Relaxed structures: amorphous Ge35Sb9Se31Te25

A learned potential made each cell by melting and quenching, and DFT then relaxed it at 0 K.

A cell of the glass, with its volume free (Ge34Sb8Se30Te24), relaxed in r2SCAN+rVV10:
96
Lattice="14.1072 0 0 0 14.1072 0 0 0 14.1072" pbc="T T T"
Ge 9.099 12.101 0.679
Se 4.392 2.334 0.759
Se 1.562 9.637 0.752
Sb 6.785 8.182 0.92
Ge 12.304 4.9 1.126
Se 10.429 6.687 1.181
Ge 13.661 11.062 1.233
Se 7.481 0.272 1.474
Sb 2.51 0.266 1.65
Ge 3.38 7.154 1.834
Ge 10.694 9.007 1.836
Se 11.091 13.207 1.787
Te 7.499 4.86 1.912
Ge 0.871 7.715 2.185
Ge 1.449 3.944 2.348
Ge 3.009 11.068 2.353
Ge 5.37 3.505 2.567
Se 4.984 8.74 2.746
Ge 9.503 0.581 2.791
Te 8.526 10.219 2.764
Se 0.833 12.571 2.754
Se 1.01 1.787 3.151
Te 10.889 2.742 3.151
Se 13.607 5.027 3.258
Te 12.668 9.523 3.454
Te 3.49 5.068 3.641
Se 5.558 12.415 3.741
Ge 4.35 0.446 3.889
Ge 10.781 11.669 4.207
Se 6.123 2.103 4.341
Sb 8.591 4.137 4.476
Se 2.578 10.124 4.719
Te 10.368 6.416 4.885
Te 8.675 13.639 5.043
Te 12.671 13.412 5.376
Se 6.324 5.736 5.524
Sb 7.988 7.961 5.5
Ge 4.249 11.56 5.512
Ge 13.384 2.563 6.324
Te 3.019 13.873 6.283
Te 9.895 10.291 6.57
Te 13.97 9.414 6.867
Te 10.685 2.399 7.048
Se 3.22 3.605 7.034
Te 6.164 10.626 6.992
Ge 10.555 13.7 7.052
Se 3.662 7.254 7.305
Ge -0.001 12.246 7.403
Te 13.605 5.269 7.452
Ge 7.391 4.793 7.598
Se 6.682 1.691 7.715
Ge 11.602 8.681 7.73
Ge 10.996 6.144 7.868
Te 7.972 7.431 8.329
Ge 5.491 8.463 8.307
Sb 4.121 1.526 8.376
Te 0.223 1.416 8.585
Se 2.601 10.765 8.585
Ge 3.733 5.262 8.682
Ge 1.403 8.593 9.062
Se 12.318 12.345 9.186
Ge 11.252 2.637 9.602
Se 5.811 4.873 9.636
Ge 11.724 10.082 9.767
Ge 7.634 1.715 9.913
Sb 13.589 3.95 10.008
Se 8.86 13.802 10.019
Se 5.436 12.863 10.1
Se 9.036 3.712 10.19
Se 9.393 10.559 10.402
Ge 4.117 10.921 10.374
Se 2.267 5.501 10.545
Se 5.223 8.826 10.628
Te 11.794 6.526 10.823
Ge 0.816 12.155 10.912
Sb 11.099 0.414 11.116
Te 13.895 9.609 11.236
Te 2.583 1.185 11.551
Se 6.35 1.764 11.922
Se 8.189 7.203 12.214
Ge 8.88 9.482 12.44
Se 2.949 11.415 12.368
Ge 4.627 13.553 12.378
Sb 3.603 3.977 12.466
Ge 8.518 3.724 12.712
Ge 10.136 5.842 12.737
Ge 8.033 0.043 13.105
Se 13.71 12.852 13.065
Se 9.981 1.731 13.229
Te 6.646 10.571 13.387
Te 13.451 2.706 13.478
Ge 0.95 0.618 13.558
Te 4.553 6.705 13.63
Te 11.147 10.233 13.656
Te 0.12 6.55 13.877
Ge 1.388 4.277 13.99

A cell of the glass, with its volume free (Ge35Sb10Se31Te25), relaxed in r2SCAN+rVV10:
101
Lattice="14.4226 0 0 0 14.4226 0 0 0 14.4226" pbc="T T T"
Se 14.151 3.778 0.139
Ge 1.045 12.773 0.097
Ge 7.632 14.289 0.062
Se 9.998 13.407 0.303
Se 3.311 13.542 0.394
Ge 1.841 7.867 0.489
Sb 4.909 11.46 0.506
Te 13.865 7.727 1.523
Sb 10.913 1.233 1.556
Se 8.508 2.021 1.85
Ge 8.58 8.134 1.98
Ge 13.974 5.127 2.053
Se 3.397 8.531 2.091
Se 8.856 5.827 2.179
Se 10.538 9.478 2.307
Te 14.36 11.847 2.266
Te 6.526 12.864 2.422
Ge 3.155 2.682 2.715
Te 0.822 1.345 2.864
Ge 4.608 0.295 3.09
Te 11.804 4.286 3.257
Se 1.599 4.979 3.34
Ge 5.484 6.283 3.269
Te 6.703 8.824 3.675
Ge 1.874 7.893 4.009
Ge 1.094 13.458 4.023
Sb 9.27 10.861 4.082
Se 3.421 12.903 4.242
Te 11.168 13.047 4.196
Se 6.862 4.645 4.517
Se 2.972 9.959 5.01
Sb 13.12 2.568 5.107
Se 5.778 1.062 5.237
Se 9.403 2.436 5.278
Ge 3.824 2.591 5.269
Se 13.707 6.675 5.65
Te 4.072 6.822 5.602
Ge 8.386 7.42 5.829
Sb 0.737 4.541 5.943
Se 10.21 9.253 5.957
Te 13.569 10.359 6.057
Ge 5.132 4.492 6.158
Ge 0.052 12.826 6.263
Te 6.828 11.966 6.416
Se 2.351 1.464 6.841
Ge 11.069 3.36 6.795
Ge 1.615 10.053 6.909
Sb 4.496 13.732 6.937
Sb 10.656 13.023 6.972
Ge 5.247 9.774 7.216
Sb 8.804 0.881 7.254
Te 10.29 5.832 7.578
Te 12.962 0.029 7.669
Se 1.908 12.306 7.736
Ge 12.816 6.467 7.882
Se 7.362 8.397 8.007
Ge 9.073 10.373 8.047
Te 6.634 4.373 8.288
Te 2.06 8.072 8.547
Se 13.617 4.295 8.564
Se 10.475 2.136 8.809
Se 2.802 4.62 9.085
Ge 2.995 2.144 9.243
Sb 13.701 8.62 9.288
Ge 6.815 11.816 9.325
Te 6.24 0.088 9.435
Se 4.575 10.861 9.376
Te 10.71 9.149 9.99
Se 0.572 1.677 10.056
Ge 4.908 4.585 10.287
Te 14.082 12.002 10.468
Ge 0.164 4.084 10.938
Se 9.987 12.872 10.903
Sb 7.817 7.774 10.963
Te 8.493 5.079 11.122
Ge 11.258 5.6 11.142
Se 2.898 13.413 11.091
Te 5.052 7.165 11.244
Ge 11.667 11.259 11.24
Ge 1.828 7.021 11.406
Se 12.153 3.23 11.615
Se 13.805 7.336 11.569
Ge 5.117 14.249 11.933
Ge 1.627 0.757 12.022
Ge 4.967 2.563 11.985
Te 8.47 1.547 12.107
Ge 10.827 0.166 12.536
Te 2.355 9.471 12.818
Ge 0.281 11.118 12.831
Te 6.68 12.017 12.758
Se 2.746 2.571 13.035
Se 14.316 0.226 13.59
Se 11.343 6.082 13.701
Te 12.314 10.469 13.657
Se 2.528 5.856 13.829
Te 8.099 8.639 13.799
Ge 11.749 3.611 14.043
Ge 5.051 6.612 13.986
Ge 8.496 3.334 14.126
Ge 8.893 5.894 14.07
Te 5.789 3.871 14.237

A cell of the glass, with its volume free (Ge35Sb8Se31Te25), relaxed in r2SCAN+rVV10:
99
Lattice="14.4145 0 0 0 14.4145 0 0 0 14.4145" pbc="T T T"
Se 0.388 6.28 0.083
Se 10.646 2.424 0.201
Ge 12.916 0.714 0.289
Te 6.92 6.594 0.324
Ge 11.884 11.693 0.273
Te 5.524 12.959 0.254
Se 3.669 4.229 0.398
Ge 9.902 10.222 0.407
Ge 6.796 10.698 0.405
Se 3.078 8.732 0.486
Te 14.016 10.28 0.55
Se 10.736 7.968 0.667
Te 0.98 13.714 0.897
Se 6.787 3.033 1.352
Ge 1.728 4.941 1.532
Se 0.118 3.174 1.791
Ge 5.455 5.024 1.842
Sb 9.727 4.39 1.907
Te 11.549 13.511 2.11
Se 8.397 10.672 2.218
Ge 1.255 1.286 2.612
Se 3.581 1.672 2.721
Se 11.975 5.374 2.824
Ge 11.09 7.618 3.081
Sb 14.278 12.484 3.223
Ge 7.078 1.902 3.444
Te 2.835 11.821 3.448
Te 6.57 13.721 3.374
Te 5.349 8.674 3.582
Te 9.686 2.081 3.65
Te 13.344 8.852 3.842
Te 2.33 5.799 3.936
Ge 2.547 8.619 3.867
Ge 4.047 14.114 3.967
Se 8.114 5.636 4.124
Ge 5.265 5.807 4.299
Te 14.4 0.494 4.722
Sb 8.872 7.99 4.893
Te 5.899 3.106 5.38
Sb 9.162 13.249 5.504
Sb 13.973 4.164 5.644
Ge 8.683 3.681 6.038
Se 11.685 13.032 6.04
Ge 12.796 7.875 6.182
Ge 5.118 9.446 6.214
Se 7.611 11.14 6.325
Ge 3.505 11.791 6.309
Se 2.777 8.338 6.403
Te 3.803 0.081 6.519
Se 10.663 6.847 6.489
Te 11.705 2.84 6.791
Se 1.36 2.913 7.054
Se 1.137 11.82 7.137
Se 14.21 6.228 7.168
Te 6.712 7.278 7.151
Te 8.441 0.652 7.594
Se 13.147 9.511 7.904
Ge 11.386 14.206 8.234
Ge 1.453 9.607 8.268
Ge 1.714 13.909 8.64
Se 8.705 4.77 8.651
Ge 5.976 14.387 8.798
Sb 7.361 11.257 8.881
Se 5.364 2.43 9.025
Ge 10.981 4.039 9.006
Te 4.442 10.815 9.021
Te 3.35 5.667 9.097
Ge 1.45 3.849 9.246
Ge 11.247 8.322 9.237
Te 7.887 8.489 9.323
Se 13.797 14.343 9.399
Se 10.63 12.148 9.478
Ge 7.923 2.676 9.969
Ge 12.212 5.972 10.011
Sb 13.002 11.916 10.444
Se 2.034 1.896 10.537
Ge 3.345 12.779 10.475
Te 10.699 1.949 10.67
Ge 14.234 4.78 10.866
Ge 4.19 2.743 11.122
Se 7.343 14.165 11.115
Se 1.055 8.3 11.523
Te 11.437 9.562 11.683
Sb 4.133 5.415 11.801
Te 5.189 9.045 11.8
Se 7.315 3.726 12.108
Ge 5.247 13.411 12.068
Te 10.789 5.903 12.244
Se 1.925 11.72 12.172
Ge 1.451 6.044 12.291
Se 13.833 3.051 12.5
Ge 2.77 9.532 12.631
Ge 11.491 3.454 12.659
Te 11.858 13.397 12.723
Se 4.57 1.229 12.98
Se 8.359 10.36 13.016
Ge 7.217 1.502 13.18
Ge 12.922 8.147 13.461
Ge 5.408 8.691 14.41

A cell of the glass, with its volume free (Ge35Sb10Se31Te25), relaxed in r2SCAN+rVV10:
101
Lattice="14.4437 0 0 0 14.4437 0 0 0 14.4437" pbc="T T T"
Sb 3.882 11.993 0.161
Se 6.287 5.674 0.436
Ge 3.125 8.08 0.452
Sb 8.479 12.727 0.513
Se 12.357 10.174 0.596
Ge 5.3 0.961 0.678
Se 3.553 2.638 0.76
Se 2.289 5.845 0.892
Te 6.357 10.768 0.865
Ge 14.23 0.141 0.955
Te 12.815 6.094 1.028
Se 7.286 1.901 1.249
Se 10.593 2.596 1.24
Ge 4.343 4.789 1.445
Sb 9.894 10.263 1.466
Te 0.089 2.422 2.232
Se 4.147 13.784 2.181
Ge 12.324 3.86 2.316
Se 0.329 12.753 2.317
Te 3.999 8.781 2.799
Te 13.457 7.777 3.158
Ge 5.528 11.94 3.359
Te 8.519 5.095 3.451
Ge 10.02 7.441 3.494
Se 11.298 10.971 3.609
Te 7.972 13.067 3.559
Se 7.931 9.005 3.734
Se 4.486 4.792 3.825
Sb 7.811 1.412 4.139
Ge 2.917 6.703 4.096
Se 11.771 0.317 4.204
Ge 0.487 5.753 4.231
Ge 6.582 6.697 4.445
Ge 13.392 12.743 4.37
Se 12.044 4.104 4.665
Te 1.094 10.235 4.956
Te 5.215 1.343 5.207
Ge 13.565 2.066 5.231
Ge 10.088 11.435 5.646
Te 1.555 14.306 5.633
Ge 7.809 10.308 5.807
Te 1.982 3.463 6.013
Se 10.676 7.247 5.972
Ge 9.504 4.94 6.195
Ge 5.699 12.239 6.176
Ge 10.772 13.786 6.201
Te 3.83 7.428 6.508
Ge 8.547 0.376 6.607
Se 0.024 6.704 6.566
Ge 1.816 11.989 6.756
Se 7.358 6.266 6.991
Ge 8.725 8.256 7.025
Ge 1.446 8.739 7.146
Te 11.936 10.359 7.2
Ge 5.828 2.07 7.657
Se 3.937 11.409 7.745
Sb 2.087 5.461 7.837
Se 7.446 12.986 7.802
Se 13.194 1.72 7.934
Ge 12.603 13.769 7.9
Se 8.155 2.163 8.168
Sb 1.477 1.303 8.28
Ge 0.147 12.324 8.576
Se 5.065 4.109 8.686
Se 4.471 0.56 8.964
Se 6.12 8.917 9.138
Te 10.621 4.747 9.214
Se 9.399 8.38 9.386
Sb 10.244 11.112 9.375
Sb 11.777 7.28 9.475
Te 14.441 9.986 9.761
Se 11.137 13.733 9.803
Se 1.111 13.805 10.127
Ge 3.078 8.269 10.337
Ge 4.39 2.516 10.415
Ge 6.974 7.022 10.503
Ge 8.287 4.668 10.656
Te 1.933 3.21 10.916
Ge 6.823 12.905 10.898
Ge 5.97 10.403 11.071
Ge 12.169 10.35 11.093
Te 4.541 6.118 11.387
Sb 12.42 1.101 11.628
Te 0.927 7.213 11.675
Se 9.899 1.778 11.948
Se 3.741 10.123 11.896
Se 6.054 2.303 12.005
Se 11.617 8.178 11.982
Te 9.038 12.085 12.196
Te 13.067 3.869 12.638
Te 7.36 8.669 12.715
Te 4.959 14.107 12.803
Te 9.292 5.638 13.034
Te 0.868 11.46 13.108
Ge 12.715 11.629 13.208
Ge 10.609 3.496 13.434
Se 1.267 0.435 13.592
Ge 5.18 7.373 13.592
Ge 1.272 2.961 13.697
Sb 0.632 8.75 13.983
Te 11.9 14.026 14.154

A cell of the glass, with its volume free (Ge35Sb8Se31Te25), relaxed in r2SCAN+rVV10:
99
Lattice="14.3135 0 0 0 14.3135 0 0 0 14.3135" pbc="T T T"
Te 13.626 0.822 0.055
Se 10.093 1.35 0.199
Te 9.007 8.88 0.182
Ge 8.571 6.323 0.424
Te 6.077 1.157 0.466
Se 10.753 5.281 0.531
Ge 2.211 6.946 0.553
Sb 6.027 12.578 0.705
Ge 12.643 12.892 0.979
Te 4.807 4.873 1.07
Te 6.325 9.053 1.194
Sb 1.815 13.865 1.281
Se 0.348 11.685 1.474
Ge 9.179 13.726 1.462
Ge 10.25 3.228 1.706
Se 0.311 6.084 1.807
Te 3.27 8.94 2.096
Ge 0.063 2.467 2.244
Se 12.305 8.891 2.159
Sb 6.976 6.035 2.582
Se 11.195 13.018 2.862
Ge 11.974 6.416 3.029
Te 4.204 12.573 2.957
Te 8.131 3.449 3.128
Sb 9.993 9.625 3.234
Ge 7.947 0.286 3.508
Te 12.065 3.006 3.531
Se 0.899 0.462 3.639
Te 4.163 2.586 3.781
Ge 5.474 0.353 4.037
Te 9.528 7.017 4.281
Ge 13.54 9.54 4.338
Te 7.901 11.939 4.434
Ge 3.695 8.296 4.614
Sb 13.522 12.915 4.78
Te 3.097 5.798 5.012
Se 6.039 8.615 5.034
Te 13.554 6.989 5.431
Se 11.347 10.321 5.523
Se 8.796 1.179 5.599
Te 2.148 9.947 5.841
Ge 3.002 1.704 6.046
Te 0.655 3.132 6.009
Se 12.097 0.272 6.245
Se 6.892 4.487 6.256
Ge 7.684 13.561 6.405
Se 5.32 14.115 6.415
Ge 11.463 8.137 6.871
Ge 4.769 5.369 6.977
Te 1.105 12.972 6.975
Ge 14.185 0.958 7.144
Ge 1.12 7.908 7.333
Ge 6.092 8.92 7.371
Te 10.416 3.812 7.669
Se 8.418 9.291 7.747
Ge 6.553 2.472 7.922
Se 4.88 10.825 8.035
Te 3.898 3.223 8.202
Ge 8.277 5.549 8.204
Te 13.4 9.498 8.37
Se 8.861 13.281 8.412
Se 5.165 7.064 8.623
Te 14.131 5.154 8.919
Ge 8.26 11.148 9.272
Sb 12.839 12.901 9.431
Se 3.154 13.914 9.366
Se 13.897 1.148 9.58
Ge 11.643 4.962 9.712
Se 7.242 3.959 9.959
Sb 9.311 2.223 10.167
Te 2.087 10.51 10.241
Ge 5.97 11.086 10.162
Te 10.594 7.197 10.439
Se 10.235 10.639 10.549
Ge 0.234 6.909 10.802
Se 5.854 0.985 10.915
Ge 12.759 8.667 10.932
Ge 1.437 0.025 10.968
Ge 4.75 13.121 11.018
Se 11.42 14.268 11.306
Te 3.823 5.097 11.416
Se 6.343 9.109 11.414
Se 11.077 3.478 11.534
Ge 2.345 8.152 11.547
Sb 0.188 11.986 11.668
Ge 10.263 12.415 12.128
Se 7.974 12.939 12.475
Ge 7.846 1.107 12.595
Se 2.196 1.682 12.556
Ge 4.552 2.51 12.576
Se 14.245 5.227 12.564
Se 7.65 5.5 12.725
Ge 5.398 6.257 13.22
Ge 4.666 8.736 13.165
Te 3.781 12.071 13.238
Ge 2.179 4.618 13.565
Se 0.978 8.736 13.588
Se 11.496 11.326 13.842
Ge 13.379 7.031 14.119

A cell of the glass, with its volume free (Ge35Sb10Se31Te25), relaxed in r2SCAN+rVV10:
101
Lattice="14.4574 0 0 0 14.4574 0 0 0 14.4574" pbc="T T T"
Ge 13.154 5.215 0.112
Te 10.298 13.2 0.06
Ge 9.942 2.418 0.274
Te 5.778 4.899 0.397
Te 10.241 5.253 0.359
Sb 4.043 9.091 0.738
Te 10.957 8.946 0.756
Se 7.39 11.678 0.873
Ge 3.687 14.24 0.947
Se 0.335 2.141 0.962
Te 0.491 9.361 0.989
Ge 5.877 2.209 1.13
Ge 14.411 14.357 1.59
Se 2.762 5.871 1.781
Sb 11.887 11.692 1.843
Ge 5.346 12.44 2.015
Te 8.173 2.088 2.36
Se 4.014 1.766 2.452
Ge 1.04 7.246 2.617
Sb 7.504 5.391 2.708
Te 13.238 5.957 2.788
Se 12.386 0.089 2.89
Se 4.413 10.334 2.918
Te 7.574 8.141 3.265
Ge 11.441 8.051 3.333
Ge 8.773 13.586 3.27
Te 1.489 13.285 3.358
Se 9.921 11.218 3.477
Se 6.464 13.22 4.032
Te 5.125 4.866 4.224
Se 13.133 9.733 4.339
Te 10.175 4.94 4.72
Se 1.758 7.841 4.728
Ge 14.053 0.215 4.767
Ge 9.38 7.514 5.127
Se 1.833 3.217 5.53
Ge 13.793 2.882 5.62
Se 7.332 10.388 5.949
Sb 11.32 10.751 6.04
Te 8.874 14.423 5.987
Sb 12.57 5.633 6.1
Ge 14.135 8.233 6.203
Te 3.354 12.097 6.241
Ge 12.821 13.03 6.168
Sb 6.649 3.827 6.274
Te 5.282 1.23 6.557
Se 4.283 8.493 6.827
Ge 1.239 10.498 7.221
Te 11.257 0.378 7.342
Se 7.75 6.69 7.304
Ge 1.783 1.962 7.493
Ge 6.562 8.731 7.477
Sb 7.305 12.532 7.567
Ge 1.992 13.915 7.587
Se 14.393 12.585 8.046
Sb 10.328 8.115 8.095
Te 13.827 2.323 8.298
Te 4.957 4.811 8.402
Te 12.651 9.737 8.512
Ge 4.035 2.312 8.566
Te 1.05 6.56 8.565
Se 9.505 11.514 8.574
Te 11.544 5.662 8.727
Ge 4.185 11.713 8.908
Te 8.512 3.069 9.175
Sb 3.496 7.869 9.243
Ge 7.196 0.613 9.399
Se 2.191 10.165 9.587
Se 6.513 9.361 9.819
Se 2.93 13.665 9.764
Ge 8.772 8.606 10.394
Se 5.154 1.621 10.637
Ge 6.385 3.89 10.717
Se 11.351 1.625 10.828
Ge 9.891 12.218 10.827
Ge 1.47 3.475 10.911
Ge 0.267 6.868 11.044
Se 12.233 12.551 11.058
Ge 9.901 3.368 11.431
Se 8.303 6.389 11.381
Se 0.476 1.282 11.646
Se 13.908 4.763 11.708
Se 13.164 8.544 11.8
Te 8.216 13.95 11.753
Ge 10.646 5.713 12.164
Se 9.412 10.218 12.198
Ge 5.993 6.373 12.462
Te 2.432 7.481 12.456
Ge 12.749 1.938 12.837
Ge 1.297 9.993 12.764
Sb 6.747 11.134 12.87
Se 8.212 2.644 12.972
Se 2.916 3.767 13.097
Ge 12.387 13.911 13.09
Te 3.652 11.337 13.47
Ge 2.016 1.426 13.74
Se 5.591 0.592 13.922
Te 6.723 8.44 14.147
Ge 1.46 5.409 14.228
Ge 13.108 7.798 14.153
Se 14.308 12.855 14.18
